Tetragonal K2CdF2Br2 from first principles

This crystal was built from K2CdF2I2 (P4/mmm; itself a randomly generated crystal) by replacing I by Br.

The geometry is from r2SCAN+D3(BJ) (VASP, 520 eV cutoff) under symmetry constraints. Single-point runs followed with the hybrid HSE06@PBE (GPAW). Values from rev-vdW-DF2 (VASP) follow a separate relaxation.

Computing times, on virtual CPUs of a shared Intel Xeon server
Method | k-points | One run
r2SCAN+D3(BJ) (VASP) | 6×6×3 | not given
r2SCAN+D3(BJ) (GPAW) | 6×6×3 | 4.3 min on 4 CPUs
rev-vdW-DF2 (VASP) | 6×6×3 | not given
r2SCAN+rVV10 (VASP) | 6×6×3 | not given
HSE06@PBE (GPAW) | 3×3×2 | 84 s on 2 CPUs
One run is the wall time to compute the 7-atom cell from scratch, at fixed geometry with those k-points, plus any analysis of its bands, orbitals and charges, which differs between methods.

A machine-learned potential finds that this structure, once disturbed, distorts and gains at least 40 meV per atom. The formation energy's elemental references include the Br2 molecule.

{"space_group": "P4/mmm (No. 123)", "abc_angstrom": [4.522, 4.522, 9.186], "angles": [90, 90, 90], "sites": [["F", "2e", 0, 0.5, 0.5], ["K", "2h", 0.5, 0.5, 0.2968], ["Cd", "1b", 0, 0, 0.5], ["Br", "2g", 0, 0, 0.2076]]}

At 0 K, local-orbital LDA in the program SIESTA finds no imaginary vibration at the zone centre, though the machine-learned potential SevenNet-l3i5+D3(BJ) finds almost no stiffness against one strain.

Property | r2SCAN+D3(BJ) | HSE06@PBE | rev-vdW-DF2
Band gap (eV) | 3.60 | 4.23 | 2.78
Formation energy (eV/atom) | −2.278 | n/a | n/a
Volume per atom (Å³) | 26.84 | n/a | 27.40
Harmonic-mean electron mass (m_e) | 0.441 | n/a | 0.409
Harmonic-mean hole mass (m_e) | 0.96 | n/a | 0.95

In r2SCAN+D3(BJ) the gap is indirect; the valence edge is mainly Br p. Local-orbital LDA in the program SIESTA disagrees on the volume per atom, giving 24.24 Å³.